Relaxed surfaces of LuWO4 (P2/c)

Miller indices refer to the conventional cell with roughly a = 5.0 Å, b = 5.4 Å, c = 5.2 Å, beta = 96.6°. A slab's termination, or an adsorbate's site, needn't be the most stable one. Unless it was free, the lattice is the bulk crystal's, which may come from another functional.

A (010) slab (4 Lu, 16 O and 4 W atoms), relaxed in r2SCAN:
24
Lattice="5.0603 0 0 -0.6382 5.1465 0 0 0 25.1523" pbc="T T F"
O 1.088 2.762 7.624
O 3.015 4.958 7.624
Lu -0.16 1.287 8.606
W 2.052 3.86 8.718
O 3.409 2.686 9.411
O 0.694 5.034 9.411
O 3.746 0.107 10.25
O 0.995 2.467 10.25
W 2.371 1.287 10.937
Lu -0.479 3.86 11.321
O 1.173 0.497 12.12
O 3.568 2.077 12.12
O 0.854 3.07 13.032
O 3.249 4.65 13.032
Lu -0.16 1.287 13.831
W 2.052 3.86 14.215
O 3.427 2.68 14.902
O 0.676 5.04 14.902
O 3.728 0.113 15.741
O 1.013 2.461 15.741
W 2.371 1.287 16.434
Lu -0.479 3.86 16.546
O 1.407 0.189 17.528
O 3.335 2.384 17.528

A (11-1) slab (8 Lu, 32 O and 8 W atoms), relaxed in r2SCAN:
48
Lattice="6.7854 0 0 -3.2979 6.636 0 0 0 26.7708" pbc="T T F"
O 2.898 1.386 7.692
O 0.722 3.954 7.677
O 4.316 3.658 8.018
O 5.686 0.749 8.295
W -0.725 4.638 8.614
O -2.025 6.035 8.648
Lu 0.924 1.646 8.689
W 4.217 1.87 8.797
Lu 2.618 5.118 8.754
O 0.568 5.692 9.551
O -0.78 3.046 9.665
O 2.498 3.012 9.758
O 4.238 1.473 10.741
O 0.858 1.285 10.888
O 2.941 5.617 10.884
W 2.517 2.537 11.645
O -1.16 5.084 11.638
Lu 0.876 6.051 11.738
Lu -0.877 2.806 11.874
O 1.169 3.761 11.976
W -2.498 6.305 11.983
O 2.463 0.886 12.716
O 3.869 3.255 12.687
O 5.876 0.77 12.877
O -2.574 5.841 13.879
O 0.839 5.725 14.041
O -0.567 3.356 14.069
W 5.801 0.306 14.773
O 2.134 2.85 14.781
Lu 4.179 3.806 14.881
Lu 2.427 0.561 15.018
O 4.462 1.527 15.118
W 0.785 4.074 15.111
O 0.361 0.994 15.872
O 2.445 5.327 15.868
O -0.936 5.139 16.015
O 0.804 3.599 16.999
O 4.083 3.566 17.091
O 2.734 0.919 17.205
Lu 0.684 1.494 18.002
W -0.915 4.741 17.959
O 5.327 0.577 18.109
W 4.028 1.974 18.142
Lu 2.378 4.965 18.067
O -2.384 5.863 18.461
O -1.014 2.954 18.738
O 2.58 2.658 19.079
O 0.405 5.225 19.064
